Relaxed point defects in NbO3BeLi (P3m1)

Each is one defect in a periodic cell, named by the atoms that it adds and removes. Nearby atoms may have rearranged, and its site needn't be the most stable one. Unless it was free, the lattice is the bulk crystal's, which may come from another functional.

One interstitial Be atom (Be17Li16Nb16O48, charge +1, atomic moments summing to 1 μB), relaxed in r2SCAN:
97
Lattice="0 -9.8591 0 -5.6922 -4.9296 -7.4879 5.6922 -4.9296 -7.4879" pbc="T T T"
Nb 0.006 -18.063 -14.964
Nb 0.003 -13.134 -14.961
O -0.002 -14.781 -13.625
O 0.017 -9.845 -13.625
Be -1.486 -17.231 -12.007
Be 1.094 -17.055 -11.973
Be -0.05 -14.736 -12.011
Be 1.405 -12.367 -12.01
Be -1.435 -12.312 -12.019
Be -0.031 -9.868 -12.019
O -1.439 -15.594 -11.481
O -0.011 -13.139 -11.483
O -1.418 -10.66 -11.485
O 1.366 -15.578 -11.45
O 1.437 -10.726 -11.447
O -0.048 -8.18 -11.448
Li -2.847 -16.43 -10.09
Li 2.845 -16.44 -10.07
Li -1.416 -13.964 -10.122
Li 1.416 -13.982 -10.075
Li -2.846 -11.47 -10.121
Li 0.008 -11.509 -10.091
Li -1.428 -9.032 -10.078
Li 1.431 -9.032 -10.074
Li -0.071 -16.396 -10.015
Li 2.85 -11.587 -10.018
O -2.821 -14.844 -8.943
O -4.287 -12.306 -8.912
O -1.375 -12.317 -8.934
O -2.844 -9.853 -8.853
O 0.004 -14.793 -8.843
O 2.849 -14.786 -8.837
O 1.424 -12.335 -8.832
O 4.271 -12.325 -8.838
O -0.008 -9.862 -8.838
O 2.841 -9.862 -8.839
O -4.257 -7.387 -8.832
O -1.424 -7.4 -8.833
O 1.415 -7.393 -8.84
O 4.276 -7.387 -8.838
Nb -2.839 -13.177 -7.682
Nb -0.008 -13.16 -7.483
Nb 2.849 -13.14 -7.471
Nb -4.276 -10.672 -7.479
Nb -1.455 -10.706 -7.495
Nb 1.411 -10.685 -7.478
Nb 4.269 -10.672 -7.476
Nb -2.846 -8.218 -7.47
Nb -0.009 -8.226 -7.474
Nb 2.843 -8.212 -7.479
Nb -1.42 -5.756 -7.472
Nb 1.423 -5.75 -7.474
Nb -4.248 -5.723 -7.485
Nb 4.278 -5.741 -7.476
O -0.022 -9.881 -6.155
O 2.838 -9.855 -6.153
O 1.418 -7.394 -6.152
O 4.27 -7.385 -6.151
O -1.535 -12.4 -6.086
O 1.412 -12.325 -6.148
O 4.276 -12.313 -6.137
O -2.848 -9.865 -6.136
O -4.257 -7.374 -6.141
O -1.425 -7.399 -6.135
O -0.001 -4.929 -6.136
O 2.85 -4.923 -6.148
O -4.179 -12.372 -6.024
O -2.839 -4.816 -6.043
Be -2.877 -13.143 -5.399
Be 1.456 -12.311 -4.523
Be -2.844 -9.84 -4.525
Be 0.027 -9.845 -4.532
Be 2.84 -9.845 -4.529
Be -1.392 -7.455 -4.514
Be 1.435 -7.393 -4.531
Be 0.042 -4.948 -4.523
Be 2.847 -4.917 -4.53
Be -1.214 -12.227 -4.421
Be -2.82 -5.229 -4.442
O -1.389 -10.677 -3.971
O 1.427 -10.674 -3.999
O -2.845 -8.249 -3.978
O 0.012 -8.234 -3.996
O 2.845 -8.201 -4.002
O -1.408 -5.822 -3.962
O 1.428 -5.742 -3.995
O 0.048 -3.269 -3.97
O 2.842 -3.271 -3.988
O -2.757 -3.296 -3.904
Li -1.405 -9.057 -2.583
Li 1.408 -9.039 -2.642
Li 0.001 -6.58 -2.596
Li -1.406 -4.117 -2.57
Li 1.433 -4.096 -2.588
Li 0.072 -11.465 -2.539
O 0.013 -9.853 -1.362
O -0.001 -4.915 -1.36

One interstitial Nb atom (Be16Li16Nb17O48, charge +1, atomic moments summing to 1.8 μB), loosely relaxed in r2SCAN:
97
Lattice="0 -9.8591 0 -5.6922 -4.9296 -7.4879 5.6922 -4.9296 -7.4879" pbc="T T T"
Nb -0.011 -18.082 -14.918
Nb -0.011 -13.15 -14.908
O 0.003 -14.783 -13.568
O -0.01 -9.873 -13.547
Li 1.424 -9.03 -12.743
Be -1.466 -17.22 -11.954
Be 1.41 -16.99 -11.953
Be -0.028 -14.733 -11.958
Be -1.471 -12.367 -11.981
Be 1.423 -12.369 -11.973
Be -0.206 -10.008 -11.956
O 1.423 -10.673 -11.465
O 0.009 -8.182 -11.467
O -1.423 -15.6 -11.406
O 1.42 -15.518 -11.416
O -0.011 -13.129 -11.42
O -1.483 -10.712 -11.394
Li -2.863 -16.421 -10.021
Li -0.083 -16.287 -9.996
Li 2.93 -16.289 -9.997
Li -1.462 -13.969 -10.016
Li 1.423 -13.976 -9.996
Li -0.063 -11.647 -9.991
Li 2.909 -11.648 -9.992
Li -2.873 -11.518 -10.032
Li -1.565 -9.032 -10.004
Nb 1.423 -9 -9.943
O 1.425 -7.131 -8.925
O -2.846 -14.797 -8.794
O -0.01 -14.742 -8.785
O 2.858 -14.743 -8.783
O -4.271 -12.328 -8.788
O -1.439 -12.339 -8.776
O 1.422 -12.332 -8.784
O 4.286 -12.338 -8.777
O -0.095 -9.989 -8.803
O 2.938 -9.996 -8.809
O -2.859 -9.869 -8.778
O -4.268 -7.404 -8.786
O -1.415 -7.411 -8.808
O 4.262 -7.411 -8.807
Nb 0.029 -8.266 -7.487
Nb 2.812 -8.266 -7.491
Nb 0.002 -13.151 -7.4
Nb -2.839 -13.149 -7.432
Nb 2.844 -13.146 -7.4
Nb -4.267 -10.674 -7.417
Nb -1.441 -10.696 -7.4
Nb 1.424 -10.714 -7.402
Nb 4.278 -10.696 -7.401
Nb -2.834 -8.222 -7.42
Nb -4.271 -5.768 -7.439
Nb -1.403 -5.758 -7.424
Nb 4.253 -5.759 -7.422
Nb 1.419 -5.742 -7.413
O -4.27 -12.311 -6.065
O -1.433 -12.333 -6.074
O 1.423 -12.34 -6.052
O 4.277 -12.33 -6.074
O -2.85 -9.853 -6.078
O -0.013 -9.868 -6.074
O 2.855 -9.865 -6.074
O -4.268 -7.395 -6.096
O -1.424 -7.383 -6.09
O 1.423 -7.439 -6.118
O 4.271 -7.385 -6.091
O -2.835 -4.944 -6.061
O 0 -4.929 -6.069
O 2.846 -4.929 -6.07
Be -1.384 -12.295 -4.465
Be 0.011 -9.861 -4.465
Be 2.832 -9.86 -4.465
Be -2.821 -9.805 -4.468
Be -1.377 -7.437 -4.492
Be 1.423 -7.425 -4.495
Be -2.636 -5.069 -4.466
Be 0.052 -4.936 -4.467
Be 2.794 -4.935 -4.469
Be 1.422 -12.318 -4.446
O -2.848 -3.268 -3.976
O -1.428 -10.674 -3.918
O 1.421 -10.687 -3.915
O -2.837 -8.2 -3.931
O 0.008 -8.23 -3.931
O 2.836 -8.228 -3.931
O -1.363 -5.783 -3.907
O 1.423 -5.758 -3.932
O 0 -3.288 -3.908
O 2.847 -3.288 -3.908
Li 0.017 -11.492 -2.533
Li -1.385 -9.04 -2.528
Li 1.423 -9.043 -2.548
Li 0.026 -6.588 -2.544
Li -1.279 -4.103 -2.518
Li 1.423 -4.102 -2.521
O 0 -9.867 -1.306
O 0.012 -4.94 -1.289

One interstitial Nb atom (Be16Li16Nb17O48, charge +3), loosely relaxed in r2SCAN:
97
Lattice="0 -9.8591 0 -5.6922 -4.9296 -7.4879 5.6922 -4.9296 -7.4879" pbc="T T T"
Nb -0.013 -18.074 -14.907
Nb 0.009 -13.147 -14.903
O -0.01 -14.786 -13.577
O -0.013 -9.873 -13.529
Li 1.393 -9.026 -12.706
Be -1.526 -17.195 -11.957
Be 1.558 -16.944 -11.965
Be -0.035 -14.74 -11.964
Be -1.493 -12.396 -11.96
Be 1.419 -12.412 -11.966
Be -0.2 -10.162 -11.972
O -1.432 -15.609 -11.416
O 1.441 -15.51 -11.401
O -0.019 -13.147 -11.419
O -1.505 -10.755 -11.402
O 1.379 -10.672 -11.41
O 0.037 -8.225 -11.31
Li -2.883 -16.408 -10.016
Li -0.116 -16.263 -10.03
Li 2.99 -16.274 -9.997
Li -1.485 -13.981 -10.015
Li 1.434 -13.994 -10.003
Li -0.078 -11.704 -9.99
Li 2.921 -11.683 -10.026
Li -2.884 -11.527 -10.029
Li -1.631 -9.034 -10.033
Nb 1.336 -8.99 -9.925
O -0.101 -10.049 -8.86
O 2.877 -9.881 -8.875
O 1.545 -7.21 -8.873
O -2.853 -14.795 -8.778
O -0.003 -14.769 -8.768
O 2.867 -14.756 -8.76
O -1.447 -12.354 -8.765
O -4.277 -12.33 -8.769
O 1.43 -12.34 -8.769
O 4.277 -12.328 -8.769
O -2.868 -9.875 -8.77
O -4.267 -7.402 -8.777
O -1.421 -7.399 -8.811
O 4.289 -7.392 -8.78
Nb 0.041 -8.243 -7.543
Nb -2.84 -13.152 -7.42
Nb -0.005 -13.15 -7.403
Nb 2.85 -13.15 -7.401
Nb -4.277 -10.674 -7.414
Nb -1.452 -10.688 -7.404
Nb 1.419 -10.705 -7.415
Nb 4.277 -10.685 -7.42
Nb -2.839 -8.22 -7.419
Nb 2.864 -8.201 -7.422
Nb -4.268 -5.766 -7.428
Nb -1.42 -5.76 -7.419
Nb 4.273 -5.753 -7.416
Nb 1.414 -5.731 -7.408
O -1.43 -12.328 -6.073
O 1.42 -12.332 -6.084
O 4.274 -12.318 -6.071
O -2.853 -9.855 -6.084
O 2.841 -9.855 -6.104
O 0.005 -9.844 -6.125
O -4.266 -7.395 -6.084
O -1.424 -7.392 -6.107
O 1.411 -7.414 -6.13
O 4.274 -7.393 -6.092
O -0.005 -4.931 -6.085
O 2.85 -4.937 -6.086
O -4.273 -12.311 -6.039
O -2.848 -4.939 -6.045
Be -1.329 -12.263 -4.471
Be 1.419 -12.315 -4.46
Be 2.813 -9.858 -4.476
Be -2.803 -9.786 -4.471
Be 0.022 -9.842 -4.49
Be -1.373 -7.434 -4.508
Be 1.405 -7.419 -4.495
Be -2.622 -5.053 -4.47
Be 2.784 -4.954 -4.477
Be 0.051 -4.94 -4.473
O -1.409 -10.665 -3.932
O 1.42 -10.686 -3.938
O -2.836 -8.198 -3.931
O 0.006 -8.227 -3.942
O 2.822 -8.242 -3.942
O -1.367 -5.776 -3.909
O 1.415 -5.758 -3.94
O -2.879 -3.267 -3.918
O 0.003 -3.28 -3.921
O 2.841 -3.29 -3.926
Li 0.031 -6.584 -2.554
Li 0.053 -11.464 -2.537
Li -1.357 -9.03 -2.54
Li 1.424 -9.031 -2.549
Li -1.238 -4.069 -2.537
Li 1.42 -4.102 -2.531
O 0.001 -9.86 -1.282
O 0.005 -4.936 -1.285

One interstitial Nb atom (Be16Li16Nb17O48, charge -1), loosely relaxed in r2SCAN:
97
Lattice="0 -9.8591 0 -5.6922 -4.9296 -7.4879 5.6922 -4.9296 -7.4879" pbc="T T T"
Nb -0.003 -13.149 -14.949
O -0.005 -14.769 -13.623
O 0.024 -9.846 -13.596
O 1.139 -17.087 -13.391
Be -1.43 -17.241 -12.003
Be 0.023 -14.79 -12.031
Be 1.411 -12.367 -11.999
Be -1.425 -12.314 -12.003
Be -0.029 -9.853 -11.986
Be 1.258 -17.153 -11.826
O -1.402 -15.613 -11.486
O 0.007 -13.164 -11.49
O -1.436 -10.646 -11.494
O 1.408 -15.563 -11.366
O 1.399 -10.728 -11.372
O -0.047 -8.217 -11.364
Li -1.2 -14.078 -10.245
Li -2.846 -11.245 -10.245
Li 0.133 -11.44 -10.094
Li -2.845 -6.728 -10.104
Li -0.068 -16.419 -9.985
Li 2.847 -16.414 -10.023
Li 1.432 -13.98 -10.041
Li 2.848 -11.586 -9.999
Li -1.39 -9.039 -10.043
Li 1.428 -9.026 -10.03
O -2.846 -15.101 -9.05
O -1.165 -12.178 -9.063
O -2.844 -9.862 -8.856
O -0.003 -14.791 -8.842
O 2.846 -14.785 -8.816
O 1.458 -12.321 -8.827
O 4.236 -12.324 -8.823
O 0.032 -9.833 -8.826
O 2.847 -9.849 -8.824
O -4.273 -7.44 -8.821
O -1.418 -7.44 -8.822
O 1.423 -7.375 -8.818
O 4.271 -7.376 -8.818
Nb -2.846 -13.155 -8.552
Nb -5.669 -13.115 -7.465
Nb -0.019 -13.112 -7.464
Nb 2.84 -13.141 -7.454
Nb -4.284 -10.713 -7.472
Nb -1.406 -10.714 -7.471
Nb 1.429 -10.671 -7.454
Nb 4.265 -10.668 -7.458
Nb -2.851 -8.256 -7.454
Nb 0.003 -8.218 -7.46
Nb 2.844 -8.207 -7.457
Nb -4.23 -5.762 -7.459
Nb -1.461 -5.764 -7.46
Nb 1.408 -5.731 -7.457
Nb 4.285 -5.733 -7.456
Nb -2.848 -13.15 -6.29
O 1.445 -12.324 -6.123
O 4.247 -12.324 -6.127
O -2.845 -9.895 -6.1
O 2.847 -9.851 -6.122
O 0.006 -9.84 -6.135
O -4.279 -7.431 -6.121
O -1.415 -7.432 -6.121
O 1.418 -7.375 -6.131
O 4.274 -7.377 -6.129
O -0.023 -4.913 -6.108
O 2.848 -4.919 -6.14
O -1.138 -12.158 -5.903
O -2.845 -5.266 -5.903
Be 1.429 -12.31 -4.513
Be -0.023 -9.86 -4.542
Be 2.845 -9.855 -4.51
Be -2.847 -9.847 -4.484
Be -1.412 -7.437 -4.511
Be 1.424 -7.383 -4.517
Be 0.028 -4.923 -4.498
Be 2.846 -4.873 -4.548
Be -1.255 -12.22 -4.34
Be -2.847 -5.159 -4.347
O 1.4 -10.682 -3.997
O -2.846 -8.226 -3.961
O -0.008 -8.234 -4.003
O 2.848 -8.206 -4.02
O 1.435 -5.716 -4.006
O 2.846 -3.267 -3.981
O -1.409 -10.634 -3.878
O -1.4 -5.798 -3.882
O -2.852 -3.271 -3.872
O 0.045 -3.287 -3.875
Li 1.197 -9.144 -2.753
Li -1.432 -9.051 -2.552
Li -0.129 -6.51 -2.606
Li 1.392 -4.108 -2.554
Li 0.07 -11.491 -2.496
Li -1.427 -4.096 -2.542
O 1.168 -7.253 -1.576
O 0.001 -9.864 -1.352
O -0.028 -4.904 -1.339

One interstitial Nb atom (Be16Li16Nb17O48, charge -3), loosely relaxed in r2SCAN:
97
Lattice="0 -9.8591 0 -5.6922 -4.9296 -7.4879 5.6922 -4.9296 -7.4879" pbc="T T T"
Nb 0.003 -13.098 -14.956
O -0.01 -14.74 -13.602
O -0.303 -9.873 -13.512
Nb 1.415 -8.987 -12.667
Be -1.567 -17.221 -12.007
Be -0.016 -14.704 -12.001
Be -1.486 -12.36 -12.003
Be 1.458 -12.375 -12.007
Be -0.745 -9.703 -12.045
Be 1.929 -16.667 -11.921
O -1.444 -15.596 -11.476
O -0.016 -13.099 -11.469
O 1.458 -15.347 -11.352
O 1.707 -10.876 -11.383
O -1.642 -10.758 -11.418
O -0.389 -8.311 -11.414
Li -0.067 -16.458 -10.121
Li 0.013 -11.527 -10.091
Li -2.918 -16.405 -10.017
Li 1.411 -13.974 -10.028
Li -1.472 -13.94 -10.007
Li 2.855 -11.601 -9.977
Li -2.842 -11.545 -9.981
Li 1.45 -9.059 -9.982
Li -1.511 -9.005 -9.976
Li 2.954 -16.388 -9.943
O -2.832 -14.788 -8.89
O 0.002 -14.798 -8.908
O 2.821 -14.781 -8.893
O -1.356 -12.297 -8.919
O 1.415 -12.34 -8.869
O 4.214 -12.289 -8.882
O 0.013 -9.864 -8.898
O 2.851 -9.87 -8.857
O -2.843 -9.848 -8.884
O -4.265 -7.455 -8.899
O -1.41 -7.398 -8.894
O 1.417 -7.406 -8.89
O 4.26 -7.43 -8.863
O -4.293 -12.334 -8.817
Nb -0.035 -13.173 -7.501
Nb 2.815 -13.157 -7.484
Nb 5.615 -13.226 -7.508
Nb -1.443 -10.704 -7.499
Nb 1.4 -10.705 -7.494
Nb 4.28 -10.686 -7.469
Nb -4.244 -10.639 -7.452
Nb -2.831 -8.182 -7.491
Nb 0.001 -8.227 -7.499
Nb 2.833 -8.232 -7.483
Nb -1.392 -5.764 -7.503
Nb 1.403 -5.758 -7.503
Nb 4.202 -5.788 -7.499
Nb -4.25 -5.652 -7.427
Nb -2.966 -13.213 -7.343
O -1.406 -12.336 -6.117
O 1.389 -12.333 -6.149
O 4.211 -12.325 -6.122
O 0.01 -9.872 -6.15
O 2.829 -9.88 -6.142
O -2.787 -9.765 -6.127
O -4.246 -7.369 -6.102
O -1.359 -7.422 -6.122
O 1.423 -7.41 -6.135
O 4.228 -7.422 -6.119
O 0.036 -4.947 -6.125
O 2.774 -4.939 -6.113
O -4 -11.919 -5.873
O -2.569 -5.101 -5.923
Be -1.347 -12.265 -4.516
Be 1.383 -12.349 -4.528
Be 0.054 -9.882 -4.527
Be 2.837 -9.878 -4.519
Be -2.716 -9.705 -4.526
Be -1.261 -7.516 -4.508
Be 1.44 -7.439 -4.518
Be -2.569 -5.609 -4.507
Be 0.035 -4.97 -4.518
Be 2.65 -4.962 -4.506
O 1.431 -10.71 -3.998
O -1.354 -10.614 -3.993
O 0.082 -8.278 -3.98
O 2.832 -8.257 -3.987
O -2.719 -8.206 -3.971
O 1.382 -5.79 -3.963
O -0.011 -3.302 -3.975
O 2.714 -3.305 -3.992
O -1.222 -5.897 -3.881
O -2.756 -2.959 -3.847
Li -1.411 -4.059 -2.59
Li 0.064 -11.511 -2.538
Li -1.372 -9.061 -2.54
Li 1.435 -9.048 -2.526
Li 0.039 -6.565 -2.514
Li 1.401 -4.087 -2.542
O -0.026 -9.944 -1.423
O -0.011 -4.915 -1.354

One interstitial Nb atom (Be16Li16Nb17O48, charge +4, atomic moments summing to 0.9 μB), loosely relaxed in r2SCAN:
97
Lattice="0 -9.8591 0 -5.6922 -4.9296 -7.4879 5.6922 -4.9296 -7.4879" pbc="T T T"
Nb -0.015 -18.074 -14.917
Nb -0.002 -13.148 -14.906
O -0.008 -14.789 -13.58
O -0.013 -9.868 -13.545
Li 1.418 -9.042 -12.752
Be -1.591 -17.159 -11.988
Be 1.481 -16.957 -11.983
Be -0.04 -14.746 -11.964
Be -1.486 -12.389 -11.958
Be 1.421 -12.437 -11.977
Be -0.222 -10.1 -11.988
O -1.436 -15.614 -11.417
O 1.433 -15.535 -11.395
O -0.013 -13.151 -11.421
O -1.493 -10.736 -11.398
O 1.409 -10.671 -11.424
O 0.095 -8.256 -11.342
Li -2.894 -16.401 -10.012
Li -0.129 -16.287 -10.022
Li 2.978 -16.283 -10.01
Li -1.484 -13.975 -10.022
Li 1.421 -13.997 -10.013
Li -0.08 -11.695 -10.011
Li 2.927 -11.708 -10.031
Li -2.881 -11.512 -10.031
Nb 1.428 -9.05 -10.024
Li -1.617 -9.009 -10.024
O 2.879 -9.886 -8.856
O -2.849 -14.791 -8.778
O -0.004 -14.781 -8.768
O 2.847 -14.78 -8.764
O -4.275 -12.323 -8.774
O -1.429 -12.328 -8.771
O 1.42 -12.321 -8.775
O 4.271 -12.328 -8.772
O -2.855 -9.862 -8.766
O -0.054 -9.891 -8.814
O -4.273 -7.404 -8.776
O -1.417 -7.402 -8.779
O 4.261 -7.399 -8.778
O 1.425 -7.339 -8.818
Nb -2.839 -13.138 -7.434
Nb -0.003 -13.148 -7.413
Nb 2.843 -13.145 -7.414
Nb -4.272 -10.672 -7.418
Nb -1.441 -10.685 -7.411
Nb 1.413 -10.69 -7.408
Nb 4.274 -10.686 -7.418
Nb -2.853 -8.214 -7.416
Nb -0.016 -8.208 -7.406
Nb 2.848 -8.206 -7.409
Nb -4.272 -5.767 -7.434
Nb -1.423 -5.756 -7.424
Nb 4.265 -5.754 -7.421
Nb 1.414 -5.739 -7.412
O -4.273 -12.314 -6.055
O -1.427 -12.324 -6.086
O 1.421 -12.326 -6.087
O 4.267 -12.323 -6.083
O -2.849 -9.857 -6.088
O -0.004 -9.858 -6.089
O 2.84 -9.859 -6.091
O -4.274 -7.394 -6.09
O -1.424 -7.392 -6.089
O 1.419 -7.393 -6.09
O 4.266 -7.396 -6.09
O -2.837 -4.938 -6.068
O -0.004 -4.928 -6.094
O 2.844 -4.931 -6.095
Be -1.301 -12.255 -4.486
Be 1.415 -12.31 -4.457
Be 0.025 -9.851 -4.461
Be -2.802 -9.805 -4.471
Be 2.807 -9.85 -4.463
Be -1.366 -7.442 -4.473
Be 1.419 -7.409 -4.464
Be -2.573 -5.057 -4.507
Be 0.068 -4.942 -4.477
Be 2.787 -4.947 -4.478
O -1.413 -10.679 -3.927
O 1.421 -10.686 -3.927
O -2.836 -8.212 -3.933
O 0.008 -8.229 -3.928
O 2.83 -8.236 -3.93
O -1.35 -5.787 -3.912
O 1.426 -5.747 -3.931
O -2.861 -3.319 -3.934
O 0.009 -3.279 -3.929
O 2.844 -3.28 -3.93
Li 0.045 -11.468 -2.532
Li -1.362 -9.044 -2.536
Li 1.422 -9.028 -2.544
Li 0.034 -6.58 -2.548
Li -1.207 -4.066 -2.542
Li 1.428 -4.102 -2.533
O -0.004 -9.861 -1.285
O 0.003 -4.934 -1.28

One interstitial Nb atom (Be16Li16Nb17O48, charge -2, atomic moments summing to 1 μB), loosely relaxed in r2SCAN:
97
Lattice="0 -9.8591 0 -5.6922 -4.9296 -7.4879 5.6922 -4.9296 -7.4879" pbc="T T T"
Nb 0.002 -13.119 -14.959
O -0.012 -14.748 -13.602
O -0.283 -9.875 -13.514
Nb 1.423 -8.989 -12.668
Be -1.565 -17.225 -12.007
Be -0.02 -14.706 -11.994
Be -1.485 -12.361 -12.004
Be 1.453 -12.379 -12.007
Be -0.737 -9.707 -12.041
Be 1.927 -16.659 -11.919
O -1.445 -15.599 -11.47
O -0.02 -13.101 -11.468
O 1.699 -10.873 -11.39
O -1.64 -10.758 -11.423
O -0.379 -8.315 -11.413
O 1.457 -15.345 -11.347
Li -0.07 -16.464 -10.123
Li 0.014 -11.528 -10.096
Li -2.924 -16.4 -10.016
Li 1.411 -13.973 -10.025
Li -1.475 -13.939 -10.008
Li 2.857 -11.603 -9.982
Li -2.841 -11.54 -9.992
Li 1.449 -9.065 -9.98
Li -1.519 -9.004 -9.983
Li 2.956 -16.388 -9.946
O 0.001 -14.799 -8.886
O 2.828 -14.791 -8.873
O -1.357 -12.294 -8.902
O 1.418 -12.341 -8.861
O 4.218 -12.294 -8.877
O -2.847 -9.852 -8.873
O 0.017 -9.87 -8.887
O 2.856 -9.871 -8.855
O -4.275 -7.453 -8.882
O -1.415 -7.401 -8.882
O 1.422 -7.412 -8.88
O 4.262 -7.427 -8.855
O -2.847 -14.774 -8.849
O -4.29 -12.332 -8.802
Nb -0.032 -13.163 -7.497
Nb 2.824 -13.156 -7.483
Nb 5.618 -13.224 -7.503
Nb -1.434 -10.69 -7.501
Nb 1.418 -10.701 -7.491
Nb 4.284 -10.694 -7.467
Nb -4.255 -10.637 -7.454
Nb -2.839 -8.189 -7.493
Nb 0.007 -8.23 -7.501
Nb 2.837 -8.239 -7.481
Nb -1.398 -5.766 -7.504
Nb 1.407 -5.765 -7.5
Nb 4.228 -5.788 -7.495
Nb -4.264 -5.657 -7.401
Nb -2.962 -13.181 -7.327
O 1.393 -12.334 -6.153
O 0.014 -9.87 -6.156
O -1.407 -12.319 -6.129
O 4.217 -12.331 -6.127
O 2.835 -9.88 -6.143
O -2.793 -9.776 -6.132
O -4.255 -7.378 -6.113
O -1.367 -7.426 -6.135
O 1.424 -7.411 -6.146
O 4.234 -7.418 -6.13
O 0.03 -4.946 -6.141
O 2.784 -4.945 -6.13
O -4.017 -11.922 -5.872
O -2.588 -5.114 -5.944
Be -1.345 -12.256 -4.516
Be 1.385 -12.347 -4.528
Be 0.057 -9.878 -4.526
Be 2.839 -9.877 -4.517
Be -2.718 -9.704 -4.523
Be -1.265 -7.514 -4.513
Be 1.44 -7.437 -4.521
Be -2.578 -5.613 -4.516
Be 0.032 -4.967 -4.525
Be 2.655 -4.963 -4.512
O 1.432 -10.709 -3.993
O -1.354 -10.611 -3.993
O 0.081 -8.274 -3.983
O 2.832 -8.255 -3.986
O -2.724 -8.203 -3.975
O 1.381 -5.788 -3.975
O -0.013 -3.3 -3.984
O 2.718 -3.308 -3.995
O -1.228 -5.893 -3.896
O -2.759 -2.954 -3.857
Li -1.417 -4.062 -2.602
Li 1.396 -4.085 -2.551
Li 0.065 -11.504 -2.541
Li -1.37 -9.056 -2.547
Li 1.435 -9.043 -2.53
Li 0.035 -6.565 -2.526
O -0.023 -9.933 -1.405
O -0.013 -4.924 -1.35

One interstitial O atom (Be16Li16Nb16O49, charge -3, atomic moments summing to 0.9 μB), relaxed in r2SCAN:
97
Lattice="0 -9.8591 0 -5.6922 -4.9296 -7.4879 5.6922 -4.9296 -7.4879" pbc="T T T"
Nb 0.003 -18.081 -14.949
O 0.004 -14.781 -13.615
O 0.007 -9.862 -13.604
Be -1.401 -17.252 -12.008
Be 1.423 -17.267 -11.988
Be 0.011 -14.772 -12.008
Be -1.413 -12.309 -12.021
Be 1.422 -12.301 -11.974
Be -0.006 -9.848 -11.976
O 1.421 -15.589 -11.485
O -0.004 -13.14 -11.475
O -1.442 -10.702 -11.503
O -0.003 -8.2 -11.482
O -1.412 -15.605 -11.447
O 1.422 -10.663 -11.449
Li -2.844 -16.391 -10.078
Li 0.017 -16.386 -10.104
Li 2.83 -16.384 -10.104
Li -1.389 -13.934 -10.056
Li -2.834 -11.51 -10.066
Li -1.57 -8.967 -10.135
Li 1.423 -13.916 -10.047
Li -0.01 -11.43 -9.973
Li 2.855 -11.43 -9.972
Li 1.425 -9.117 -9.93
O -0.443 -9.791 -9.053
O 3.286 -9.788 -9.053
O 1.424 -7.222 -8.971
O -2.861 -14.783 -8.852
O -0.001 -14.782 -8.877
O 2.848 -14.777 -8.879
O 1.423 -12.303 -8.904
O -1.492 -7.34 -8.864
O 4.338 -7.34 -8.86
O -4.266 -12.328 -8.844
O -1.444 -12.349 -8.849
O 4.292 -12.349 -8.847
O -2.945 -9.867 -8.826
O -4.27 -7.378 -8.849
O 1.42 -9.282 -8.036
Nb -0.098 -8.217 -7.573
Nb 2.938 -8.216 -7.577
Nb -2.846 -13.15 -7.46
Nb -1.436 -10.681 -7.505
Nb 4.282 -10.679 -7.507
Nb -5.667 -8.207 -7.469
Nb -2.874 -8.207 -7.471
Nb 1.423 -5.767 -7.506
Nb -4.269 -5.741 -7.462
Nb -1.434 -5.731 -7.478
Nb 4.28 -5.727 -7.479
Nb 0.043 -13.166 -7.443
Nb 2.798 -13.163 -7.441
Nb -4.271 -10.693 -7.445
Nb 1.424 -11.002 -7.116
O -1.449 -7.384 -6.151
O 1.423 -7.433 -6.205
O 4.292 -7.383 -6.153
O -4.267 -12.33 -6.112
O -1.429 -12.333 -6.113
O 4.276 -12.332 -6.115
O -2.851 -9.851 -6.129
O -0.103 -9.816 -6.109
O 2.949 -9.819 -6.11
O -4.269 -7.379 -6.11
O -0.006 -4.997 -6.128
O 2.852 -4.996 -6.128
O -2.852 -4.932 -6.116
O 1.419 -12.688 -5.884
Be 1.421 -7.409 -4.577
Be -1.447 -12.323 -4.518
Be -2.86 -9.844 -4.521
Be -0.048 -9.837 -4.525
Be 2.891 -9.837 -4.526
Be -1.436 -7.379 -4.53
Be 0.001 -4.969 -4.531
Be 2.844 -4.968 -4.532
Be -2.842 -4.918 -4.489
Be 1.421 -12.423 -4.391
O -1.438 -10.676 -3.958
O 1.421 -10.691 -3.987
O -2.846 -8.21 -3.988
O -0.002 -8.21 -3.987
O 2.845 -8.211 -3.989
O -1.406 -5.772 -4.014
O 1.422 -5.776 -3.994
O -2.844 -3.271 -3.991
O -0.025 -3.314 -3.891
O 2.869 -3.314 -3.892
Li -0.002 -11.463 -2.589
Li -1.457 -9.003 -2.566
Li 1.425 -9.017 -2.598
Li -0.008 -6.581 -2.579
Li 1.424 -4.157 -2.556
Li -1.271 -4.041 -2.645
O 0.016 -9.854 -1.365
O 0.099 -4.934 -1.343
